Relaxed structures from a DFT study of these cases:
- a Ga dangling bond (backed by two As and one O) with added H near the interface of Al2O3 on cation-terminated In0.5Ga0.5As(001)
- a Ga dangling bond (backed by two As and one O) near the interface of Al2O3 on cation-terminated In0.5Ga0.5As(001)

They can include metastable forms and reference structures, such as a clean host or a free molecule. Learned potentials proposed many of the starting structures, and made any amorphous part.

A periodic cell (Al58As48Ga28H3In28O98, charge +1), relaxed in r2SCAN:
263
Lattice="11.849 0 0 0 11.7451 0 0.4268 0.5867 31.418" pbc="T T T"
In 0.475 0.115 0.042
In 6.543 5.626 0.003
Ga 9.099 3.127 0.082
O 7.886 10.596 0.125
Ga 2.663 3.307 0.22
In 11.449 6.598 0.261
In 6.141 0.055 0.448
Ga 8.985 9.278 0.836
Ga 2.921 9.171 0.851
As 4.395 4.745 1.501
As 10.252 4.714 1.642
As 7.657 1.807 1.651
As 7.542 7.47 1.737
As 1.697 1.663 1.814
As 1.561 7.471 1.827
As 10.559 10.785 1.876
As 4.44 10.621 2.009
In 11.888 3.212 3.068
In 5.931 3.27 3.051
Ga 9.029 0.366 3.212
Ga 3.127 6.086 3.168
Ga 8.899 6.084 3.226
In 6.011 8.952 3.283
In 0.093 9.122 3.301
Ga 3.021 0.343 3.379
As 1.656 4.651 4.576
As 7.644 10.546 4.621
As 4.47 1.807 4.704
As 10.336 1.833 4.701
As 7.554 4.61 4.674
As 10.305 7.583 4.665
As 4.36 7.568 4.752
As 1.709 10.543 4.783
In 6.027 0.239 6.118
In 11.913 0.305 6.15
Ga 2.949 3.187 6.059
In 0.107 6.144 6.1
Ga 8.976 9.086 6.12
Ga 8.984 3.251 6.164
In 6.079 6.151 6.154
Ga 3.051 9.084 6.22
As 4.186 4.83 7.478
As 7.674 1.683 7.593
As 1.68 1.758 7.628
As 10.364 4.695 7.618
As 1.635 7.641 7.636
As 7.621 7.649 7.639
As 10.336 10.543 7.605
As 4.445 10.551 7.64
H 4.765 3.792 8.437
Ga 9.019 0.236 9.107
Ga 3.063 0.276 9.064
In 11.93 3.213 9.115
Ga 2.956 6.22 9.137
Ga 9.036 6.193 9.059
In 6.016 9.092 9.136
In 11.908 9.112 9.114
In 6.38 2.934 9.428
As 4.403 1.732 10.597
As 10.353 1.728 10.59
As 1.659 4.712 10.58
As 7.704 4.785 10.625
As 4.419 7.59 10.578
As 10.358 7.608 10.598
As 1.678 10.585 10.55
As 7.629 10.551 10.587
Ga 3.045 3.27 12.027
Ga 3.009 9.064 11.979
Ga 8.972 9.057 12.05
In 6.065 0.287 12.084
In 11.95 0.27 12.095
Ga 9.045 3.25 12.068
In 6.029 6.177 12.119
In 11.951 6.164 12.119
As 4.394 10.508 13.383
As 1.668 1.845 13.49
As 7.644 1.837 13.507
As 4.424 4.671 13.519
As 10.327 10.5 13.51
As 10.389 4.665 13.591
As 7.662 7.611 13.593
As 1.678 7.675 13.565
Ga 3.082 0.298 14.76
Ga 9.008 0.311 14.905
In 5.999 9.158 14.928
In 5.983 3.208 15.043
Ga 3.06 6.151 14.955
In 11.956 3.231 15.146
Ga 9.025 6.09 15.092
In 11.813 9.013 15.093
As 1.62 10.727 16.212
As 4.508 1.48 16.344
As 7.472 10.795 16.315
As 4.508 7.581 16.398
As 10.384 1.591 16.511
As 7.659 4.563 16.544
As 1.787 4.738 16.506
As 10.389 7.457 16.7
Ga 2.911 9.08 17.417
Ga 8.769 9.14 17.507
Ga 3.085 2.927 17.636
In 6.431 6.464 17.811
In 0.445 0.493 18.039
Ga 8.896 2.833 18.019
O 1.531 8.034 18.147
In 6.098 0.412 18.305
In 0.518 6.212 18.332
O 7.387 8.191 18.39
O 1.631 2.145 18.58
O 7.87 1.511 18.928
O 4.358 3.351 18.938
H 9.666 3.729 19.022
O 2.826 10.05 19.089
O 8.762 10.194 19.123
O 3.38 6.039 19.507
O 4.344 0.723 19.594
Al 1.368 9.012 19.591
O 5.746 10.279 19.67
O 0.75 4.639 19.769
Al 4.594 4.857 19.787
O 6.085 5.851 19.793
Al 7.24 9.322 19.767
O 11.513 9.351 19.828
O 11.688 11.777 19.964
Al 1.173 2.97 20.073
Al 10.212 10.663 20.132
Al 4.058 10.81 20.149
O 11.816 6.973 20.467
Al 4.4 2.264 20.578
Al 8.041 1.489 20.753
O 11.487 2.517 20.813
O 6.3 2.216 20.894
O 2.289 8.337 20.943
Al 3.122 6.83 20.996
O 9.603 0.507 21.116
O 2.626 2.943 21.084
O 7.219 8.23 21.195
Al 0.487 5.527 21.256
Al 11.029 8.356 21.334
O 4.78 4.039 21.371
Al 6.226 6.731 21.365
O 9.613 9.558 21.41
O 8.593 3.112 21.499
Al 11.45 0.867 21.645
O 3.221 10.629 21.799
Al 10.321 3.3 21.941
Al 6.736 3.703 21.908
O 7.37 11.934 21.915
O 2.153 5.675 21.993
O 4.577 6.942 21.983
O 4.332 1.208 22.167
O 10.986 4.922 22.234
O 1.28 0.935 22.385
Al 3.097 4.09 22.435
O 6.954 5.452 22.357
O 9.922 7.404 22.464
Al 8.521 8.566 22.495
O 0.364 9.064 22.516
Al 2.183 9.259 22.469
Al 6.012 1.096 22.609
Al 9.005 11.501 22.808
Al 2.902 12.115 22.818
O 10.888 11.452 23.034
O 11.039 2.318 23.238
O 6.545 2.706 23.357
Al 10.303 6.043 23.49
O 1.631 3.755 23.602
O 2.907 8.106 23.631
O 4.187 4.755 23.695
O 8.576 9.974 23.671
Al 1.075 2.066 23.792
Al 3.833 6.565 23.803
O 7.63 7.696 23.828
Al 11.832 10.231 23.816
O 8.856 1.178 23.947
Al 7.293 5.998 24.046
O 1.818 10.339 24.067
O 8.974 5.183 24.236
O 6.191 0.467 24.375
O 2.826 1.293 24.356
O 11.781 6.369 24.435
Al 7.351 1.786 24.604
Al 1.209 5.114 24.725
O 5.313 6.812 24.727
Al 10.339 1.676 24.891
Al 8.198 8.944 25.095
Al 2.428 8.986 25.096
O 12.118 1.454 25.23
Al 5.066 4.644 25.238
O 6.825 4.785 25.248
O 11.044 9.556 25.234
O 2.658 5.946 25.25
O 6.378 9.546 25.39
O 9.495 7.565 25.55
Al 8.561 4.141 25.703
Al 11.428 7.772 25.701
O 10.26 3.354 25.773
Al 6.099 11.226 25.849
Al 3.719 1.46 25.881
Al 5.421 8.16 25.888
O 4.655 3.021 25.965
O 7.85 2.522 26.074
O 1.27 8.316 26.213
O 3.754 8.756 26.216
O 9.772 0.496 26.266
O 1.059 4.305 26.306
O 4.594 11.8 26.542
O 8.613 9.698 26.696
Al 10.306 10.504 26.694
Al 0.763 1.047 26.837
O 4.558 5.356 26.901
Al 2.645 5.104 27.015
O 11.162 6.565 27.046
O 2.418 1.488 27.122
Al 11.441 3.664 27.081
Al 9.398 6.646 27.05
O 6.592 7.471 27.081
O 12.117 11.173 27.059
O 6.966 12.047 27.204
O 8.751 5.033 27.252
Al 8.48 1.268 27.359
Al 2.622 8.093 27.593
Al 4.882 3.659 27.733
O 11.574 2.069 27.869
O 1.943 6.449 27.982
Al 7.649 8.829 28.032
Al 5.62 6.327 28.121
O 3.128 3.808 28.208
O 10.838 9.447 28.21
Al 5.432 12.101 28.349
Al 12.131 6.203 28.44
O 4.186 7.557 28.408
O 6.077 9.709 28.446
O 4.936 2.089 28.471
O 8.838 2.653 28.542
O 6.293 4.608 28.472
O 8.882 7.454 28.465
Al 12.227 10.412 28.615
Al 8.037 4.208 28.71
O 11.762 4.494 28.682
O 1.975 9.521 28.688
Al 3.103 1.952 28.752
O 9.249 12.035 28.81
O 3.728 11.901 29.147
Al 10.559 1.415 29.214
Al 5.209 8.562 29.429
Al 10.008 8.467 29.456
O 8.452 9.489 29.526
O 6.201 7.109 29.744
O 11.454 7.18 29.675
O 11.758 11.773 29.714
Al 3.038 10.47 29.758
Al 8.084 11.148 29.778
O 6.531 12.023 29.83
O 1.743 2.137 29.92
Al 0.647 3.535 30.01
O 8.336 4.741 30.429
O 10.903 2.673 30.569
O 4.193 9.378 30.586
H 4.151 3.265 30.683
O 1.488 4.651 31.07
O 10.47 8.799 31.184
O 2.147 10.776 31.246

A periodic cell (Al58As48Ga28H3In28O98, net moment 1 μB), relaxed in r2SCAN:
263
Lattice="11.849 0 0 0 11.7451 0 0.4268 0.5867 31.418" pbc="T T T"
In 6.546 5.641 0.014
In 0.474 0.119 0.059
Ga 9.111 3.145 0.093
O 7.894 10.608 0.13
Ga 2.677 3.313 0.239
In 11.446 6.631 0.275
In 6.148 0.082 0.448
Ga 2.927 9.185 0.858
Ga 8.992 9.291 0.853
As 4.398 4.756 1.502
As 7.671 1.825 1.65
As 10.276 4.728 1.651
As 7.554 7.481 1.746
As 1.695 1.674 1.827
As 1.56 7.499 1.841
As 10.568 10.792 1.893
As 4.446 10.643 2
In 0.059 3.229 3.11
In 5.951 3.289 3.056
Ga 9.039 0.379 3.227
Ga 3.127 6.103 3.169
Ga 8.912 6.09 3.24
In 6.025 8.983 3.282
In 0.108 9.153 3.347
Ga 3.029 0.356 3.389
As 1.708 4.656 4.603
As 7.663 10.552 4.632
As 4.507 1.801 4.691
As 10.324 1.859 4.715
As 7.539 4.648 4.682
As 4.36 7.602 4.72
As 10.326 7.584 4.682
As 1.722 10.584 4.831
In 6.06 0.252 6.142
Ga 3.12 3.278 6.082
In 0.125 6.13 6.119
Ga 8.993 9.09 6.14
In 11.927 0.377 6.208
Ga 8.921 3.235 6.172
In 6.024 6.175 6.165
Ga 3.055 9.071 6.227
As 4.441 4.706 7.623
As 10.318 4.701 7.598
As 1.676 7.597 7.65
As 7.625 7.643 7.63
As 4.467 10.522 7.637
As 10.341 10.562 7.622
As 7.614 1.73 7.652
As 1.9 1.944 7.824
H 2.736 2.86 8.8
Ga 3.111 0.184 9.144
Ga 8.966 0.241 9.107
In 6.005 3.204 9.107
In 11.825 3.237 9.146
Ga 3.047 6.125 9.095
Ga 8.979 6.16 9.081
In 6.02 9.056 9.139
In 11.903 9.066 9.097
As 4.439 1.72 10.594
As 10.318 1.69 10.607
As 1.653 4.699 10.57
As 7.626 4.691 10.556
As 4.42 7.556 10.583
As 10.344 7.579 10.59
As 1.662 10.517 10.569
As 7.619 10.528 10.594
Ga 3.033 3.22 11.993
Ga 8.984 3.231 12.03
Ga 3.013 9.02 11.99
Ga 8.97 9.035 12.04
In 11.949 0.245 12.086
In 6.075 0.302 12.064
In 6.053 6.133 12.085
In 11.953 6.149 12.107
As 4.403 10.498 13.365
As 1.663 1.818 13.489
As 7.644 1.816 13.523
As 4.414 4.646 13.491
As 10.322 10.479 13.509
As 10.366 4.64 13.557
As 1.674 7.645 13.578
As 7.657 7.583 13.585
Ga 3.08 12.012 14.749
Ga 9.006 0.29 14.904
Ga 3.062 6.114 14.943
In 5.992 9.134 14.905
In 5.966 3.193 15.024
In 11.937 3.213 15.116
Ga 9.022 6.064 15.072
In 11.81 8.993 15.086
As 1.615 10.706 16.213
As 4.499 1.464 16.338
As 7.467 10.766 16.309
As 4.504 7.559 16.389
As 10.379 1.578 16.51
As 7.648 4.543 16.534
As 1.776 4.709 16.495
As 10.382 7.434 16.693
Ga 2.909 9.058 17.41
Ga 8.766 9.118 17.502
Ga 3.079 2.911 17.63
In 6.428 6.449 17.798
In 0.44 0.484 18.029
Ga 8.885 2.825 18.006
O 1.533 8.009 18.151
In 6.094 0.397 18.283
In 0.504 6.193 18.309
O 7.387 8.171 18.394
O 1.632 2.128 18.588
O 7.862 1.5 18.926
O 4.35 3.339 18.94
H 9.653 3.713 19.02
O 2.826 10.031 19.088
O 8.762 10.176 19.123
O 3.385 6.03 19.508
O 4.347 0.71 19.599
Al 1.368 8.994 19.587
O 5.742 10.259 19.672
O 0.75 4.632 19.766
Al 4.596 4.847 19.783
O 6.088 5.838 19.792
Al 7.237 9.308 19.761
O 11.516 9.343 19.829
O 11.685 11.768 19.961
Al 1.174 2.963 20.072
Al 10.211 10.652 20.127
Al 4.057 10.796 20.143
O 11.816 6.968 20.472
Al 4.399 2.255 20.574
Al 8.039 1.483 20.747
O 11.489 2.51 20.817
O 6.299 2.212 20.897
O 2.288 8.328 20.946
Al 3.125 6.823 20.994
O 9.602 0.501 21.114
O 2.625 2.938 21.087
O 7.222 8.221 21.196
Al 0.489 5.522 21.251
Al 11.031 8.35 21.335
O 4.779 4.034 21.371
Al 6.226 6.723 21.359
O 9.618 9.553 21.413
O 8.593 3.106 21.498
Al 11.452 0.855 21.634
O 3.22 10.625 21.798
Al 10.322 3.294 21.94
Al 6.736 3.699 21.906
O 7.371 11.931 21.916
O 2.154 5.67 21.993
O 4.579 6.939 21.983
O 4.332 1.207 22.17
O 10.989 4.916 22.232
O 1.278 0.93 22.385
Al 3.1 4.085 22.434
O 6.956 5.448 22.357
O 9.923 7.399 22.468
Al 8.522 8.563 22.495
O 0.365 9.06 22.52
Al 2.183 9.255 22.467
Al 6.013 1.096 22.606
Al 9.006 11.499 22.805
Al 2.902 12.112 22.817
O 10.889 11.45 23.031
O 11.039 2.323 23.246
O 6.547 2.705 23.357
Al 10.307 6.036 23.488
O 1.634 3.752 23.605
O 2.908 8.105 23.632
O 4.188 4.755 23.695
O 8.576 9.972 23.67
Al 1.072 2.064 23.79
Al 3.834 6.564 23.8
O 7.632 7.694 23.83
Al 11.833 10.23 23.816
O 8.86 1.175 23.947
Al 7.298 5.995 24.044
O 1.818 10.338 24.067
O 8.977 5.181 24.237
O 6.195 0.465 24.372
O 2.826 1.291 24.356
O 11.782 6.365 24.438
Al 7.354 1.784 24.602
Al 1.212 5.111 24.727
O 5.31 6.812 24.73
Al 10.34 1.678 24.894
Al 8.199 8.943 25.095
Al 2.428 8.985 25.096
O 12.119 1.451 25.231
Al 5.066 4.651 25.24
O 6.827 4.788 25.248
O 11.046 9.557 25.235
O 2.659 5.944 25.251
O 6.377 9.546 25.387
O 9.497 7.566 25.553
Al 8.563 4.143 25.707
Al 11.428 7.771 25.704
O 10.263 3.358 25.778
Al 6.1 11.226 25.847
Al 3.72 1.462 25.881
Al 5.42 8.16 25.891
O 4.655 3.025 25.963
O 7.853 2.523 26.07
O 1.27 8.315 26.212
O 3.753 8.757 26.216
O 9.773 0.497 26.268
O 1.062 4.304 26.308
O 4.595 11.801 26.536
O 8.612 9.701 26.694
Al 10.307 10.506 26.696
Al 0.765 1.048 26.84
O 4.559 5.359 26.904
Al 2.646 5.106 27.02
O 2.42 1.49 27.121
Al 11.443 3.666 27.087
O 11.164 6.567 27.052
Al 9.4 6.651 27.056
O 6.593 7.472 27.08
O 12.12 11.174 27.062
O 6.97 12.05 27.199
O 8.75 5.039 27.254
Al 8.483 1.272 27.363
Al 2.621 8.095 27.597
Al 4.885 3.661 27.735
O 11.573 2.069 27.867
O 1.941 6.452 27.983
Al 7.646 8.837 28.032
Al 5.622 6.331 28.126
O 3.131 3.809 28.208
O 10.836 9.452 28.21
Al 5.437 12.097 28.35
O 4.185 7.558 28.408
O 6.068 9.713 28.434
O 4.94 2.087 28.465
O 8.831 2.66 28.538
O 6.294 4.611 28.474
Al 12.13 6.207 28.452
O 8.881 7.463 28.466
Al 12.226 10.416 28.621
Al 8.039 4.216 28.719
O 11.769 4.495 28.685
O 1.974 9.523 28.689
Al 3.106 1.952 28.756
O 9.254 12.043 28.813
O 3.732 11.899 29.142
Al 10.57 1.417 29.223
Al 5.208 8.567 29.429
Al 10.005 8.476 29.46
O 8.446 9.499 29.522
O 6.206 7.118 29.741
O 11.45 7.187 29.681
O 11.761 11.774 29.719
Al 3.038 10.474 29.76
Al 8.093 11.159 29.789
O 6.537 12.024 29.827
O 1.741 2.131 29.914
Al 0.657 3.536 30.017
O 8.347 4.755 30.429
O 10.909 2.679 30.568
O 4.192 9.381 30.585
H 4.146 3.246 30.693
O 1.507 4.652 31.063
O 10.472 8.827 31.178
O 2.15 10.786 31.244

A periodic cell (Al58As48Ga28H3In28O98, net moment 1 μB), relaxed in r2SCAN:
263
Lattice="11.849 0 0 0 11.7451 0 0.4268 0.5867 31.418" pbc="T T T"
In 6.543 5.628 0.019
In 0.476 0.109 0.061
Ga 9.112 3.133 0.099
O 7.894 10.594 0.132
Ga 2.678 3.308 0.241
In 11.444 6.604 0.273
In 6.149 0.062 0.456
Ga 2.927 9.17 0.86
Ga 8.992 9.275 0.853
As 4.404 4.739 1.517
As 7.671 1.809 1.657
As 10.275 4.71 1.662
As 7.554 7.465 1.749
As 1.698 1.666 1.825
As 1.567 7.466 1.827
As 10.57 10.773 1.892
As 4.444 10.629 2.008
In 0.071 3.219 3.122
In 5.954 3.271 3.077
Ga 9.042 0.364 3.225
Ga 3.128 6.085 3.187
Ga 8.906 6.073 3.248
In 6.022 8.962 3.285
In 0.104 9.105 3.324
Ga 3.026 0.349 3.392
As 1.712 4.64 4.63
As 7.662 10.537 4.626
As 4.489 1.799 4.707
As 10.328 1.841 4.713
As 7.55 4.629 4.702
As 4.358 7.591 4.733
As 10.323 7.56 4.687
As 1.709 10.545 4.791
In 6.053 0.24 6.126
Ga 3.072 3.226 6.14
In 0.116 6.108 6.136
Ga 8.983 9.069 6.133
In 11.907 0.31 6.154
Ga 8.954 3.231 6.197
In 6.001 6.137 6.174
Ga 3.054 9.082 6.228
As 7.597 1.732 7.637
As 1.712 1.752 7.592
As 4.404 4.677 7.643
As 1.673 7.603 7.641
As 7.615 7.621 7.621
As 10.329 10.545 7.612
As 4.447 10.553 7.64
As 10.371 4.652 7.654
Ga 8.941 0.237 9.074
Ga 3.049 0.279 9.08
In 6.001 3.206 9.113
Ga 3.051 6.151 9.093
Ga 8.998 6.151 9.075
In 6.015 9.071 9.116
In 11.91 9.073 9.097
In 0.133 3.155 9.161
H 0.906 1.708 10.477
As 1.674 10.544 10.537
As 4.392 1.749 10.571
As 10.24 1.727 10.59
As 1.675 4.742 10.576
As 7.606 4.718 10.55
As 4.423 7.581 10.576
As 10.334 7.598 10.582
As 7.606 10.541 10.584
In 6.038 0.32 12.03
In 11.973 0.314 12.029
Ga 3.025 3.25 12.003
Ga 8.944 3.276 12.041
Ga 3.008 9.044 11.97
Ga 8.971 9.062 12.038
In 6.046 6.164 12.085
In 11.936 6.167 12.098
As 4.393 10.515 13.359
As 1.666 1.845 13.508
As 7.617 1.824 13.506
As 4.419 4.669 13.496
As 10.341 10.521 13.476
As 10.359 4.657 13.558
As 7.66 7.608 13.582
As 1.67 7.663 13.561
Ga 3.078 0.284 14.754
Ga 9.004 0.304 14.882
Ga 3.059 6.138 14.938
In 5.991 9.157 14.9
In 5.966 3.212 15.028
In 11.931 3.233 15.123
Ga 9.021 6.088 15.073
In 11.805 9.02 15.063
As 1.613 10.718 16.211
As 4.502 1.478 16.34
As 7.471 10.784 16.302
As 4.504 7.579 16.384
As 10.37 1.591 16.501
As 7.652 4.559 16.534
As 1.775 4.73 16.494
As 10.388 7.458 16.684
Ga 2.907 9.072 17.409
Ga 8.766 9.133 17.496
Ga 3.077 2.925 17.627
In 6.425 6.463 17.797
In 0.434 0.498 18.022
Ga 8.886 2.835 18.007
O 1.535 8.022 18.153
In 6.097 0.409 18.283
In 0.504 6.207 18.312
O 7.39 8.182 18.39
O 1.629 2.139 18.582
O 7.866 1.509 18.927
O 4.351 3.346 18.939
H 9.658 3.72 19.021
O 2.83 10.041 19.089
O 8.765 10.185 19.121
O 3.387 6.037 19.508
O 4.35 0.717 19.599
Al 1.373 9.005 19.59
O 5.747 10.268 19.672
O 0.75 4.639 19.766
Al 4.599 4.853 19.782
O 6.089 5.847 19.79
Al 7.241 9.316 19.761
O 11.521 9.351 19.835
O 11.684 11.777 19.956
Al 1.174 2.97 20.07
Al 10.214 10.658 20.126
Al 4.062 10.803 20.144
O 11.815 6.972 20.471
Al 4.4 2.261 20.573
Al 8.042 1.487 20.747
O 11.492 2.515 20.818
O 6.302 2.216 20.898
O 2.291 8.333 20.947
Al 3.126 6.827 20.995
O 9.605 0.505 21.116
O 2.626 2.942 21.085
O 7.224 8.226 21.195
Al 0.489 5.526 21.251
Al 11.034 8.355 21.336
O 4.781 4.038 21.37
Al 6.229 6.728 21.359
O 9.618 9.557 21.412
O 8.596 3.11 21.501
Al 11.455 0.859 21.634
O 3.225 10.628 21.8
Al 10.325 3.297 21.943
Al 6.739 3.702 21.908
O 7.374 11.935 21.916
O 2.155 5.673 21.993
O 4.581 6.941 21.984
O 4.334 1.212 22.17
O 10.99 4.92 22.234
O 1.281 0.932 22.385
Al 3.101 4.088 22.433
O 6.958 5.451 22.357
O 9.926 7.403 22.469
Al 8.524 8.565 22.494
O 0.368 9.061 22.522
Al 2.187 9.258 22.47
Al 6.015 1.099 22.606
Al 9.009 11.5 22.805
Al 2.905 12.116 22.816
O 10.893 11.451 23.031
O 11.042 2.324 23.247
O 6.549 2.707 23.358
Al 10.308 6.04 23.49
O 1.637 3.752 23.605
O 2.912 8.105 23.634
O 4.191 4.754 23.695
O 8.579 9.973 23.67
Al 1.074 2.065 23.791
Al 3.838 6.564 23.802
O 7.635 7.695 23.83
Al 11.835 10.231 23.818
O 8.863 1.175 23.948
Al 7.298 5.996 24.046
O 1.82 10.338 24.07
O 8.979 5.182 24.238
O 6.196 0.466 24.373
O 2.828 1.291 24.357
O 11.785 6.365 24.438
Al 7.356 1.784 24.602
Al 1.214 5.111 24.727
O 5.316 6.813 24.729
Al 10.342 1.677 24.895
Al 8.203 8.943 25.096
Al 2.43 8.985 25.098
O 12.121 1.449 25.232
Al 5.069 4.645 25.24
O 6.829 4.786 25.248
O 11.048 9.555 25.236
O 2.662 5.944 25.252
O 6.381 9.545 25.39
O 9.501 7.564 25.553
Al 8.565 4.141 25.708
Al 11.432 7.77 25.705
O 10.265 3.356 25.779
Al 6.103 11.226 25.848
Al 3.722 1.458 25.882
Al 5.424 8.159 25.892
O 4.658 3.02 25.963
O 7.855 2.521 26.071
O 1.273 8.314 26.214
O 3.756 8.755 26.218
O 9.775 0.495 26.269
O 1.064 4.301 26.307
O 4.597 11.797 26.538
O 8.616 9.698 26.695
Al 10.311 10.504 26.698
Al 0.768 1.044 26.84
O 4.563 5.354 26.903
Al 2.649 5.102 27.019
O 2.422 1.486 27.123
Al 11.447 3.662 27.087
Al 9.403 6.647 27.055
O 11.167 6.562 27.051
O 6.596 7.469 27.081
O 12.122 11.17 27.063
O 6.972 12.047 27.201
O 8.752 5.035 27.255
Al 8.485 1.269 27.364
Al 2.626 8.092 27.598
Al 4.888 3.656 27.735
O 11.576 2.065 27.868
O 1.945 6.448 27.983
Al 7.651 8.832 28.033
Al 5.626 6.326 28.126
O 3.134 3.805 28.208
O 10.842 9.446 28.211
Al 12.134 6.201 28.449
O 4.19 7.554 28.408
O 6.074 9.707 28.439
Al 5.44 12.094 28.353
O 4.942 2.084 28.467
O 8.835 2.656 28.539
O 6.297 4.606 28.474
O 8.884 7.458 28.466
Al 12.231 10.411 28.621
Al 8.042 4.211 28.721
O 11.773 4.49 28.686
O 1.979 9.519 28.69
Al 3.108 1.948 28.757
O 9.257 12.039 28.814
O 3.735 11.895 29.145
Al 10.573 1.411 29.224
Al 5.213 8.56 29.432
Al 10.01 8.469 29.461
O 8.453 9.494 29.522
O 6.208 7.109 29.745
O 11.453 7.178 29.679
O 11.765 11.769 29.72
Al 3.043 10.468 29.764
Al 8.096 11.153 29.789
O 6.54 12.021 29.831
O 1.744 2.127 29.916
Al 0.659 3.531 30.019
O 8.347 4.744 30.435
O 10.911 2.673 30.569
O 4.197 9.375 30.587
H 4.147 3.251 30.689
O 1.507 4.648 31.066
O 10.473 8.808 31.181
O 2.153 10.775 31.248
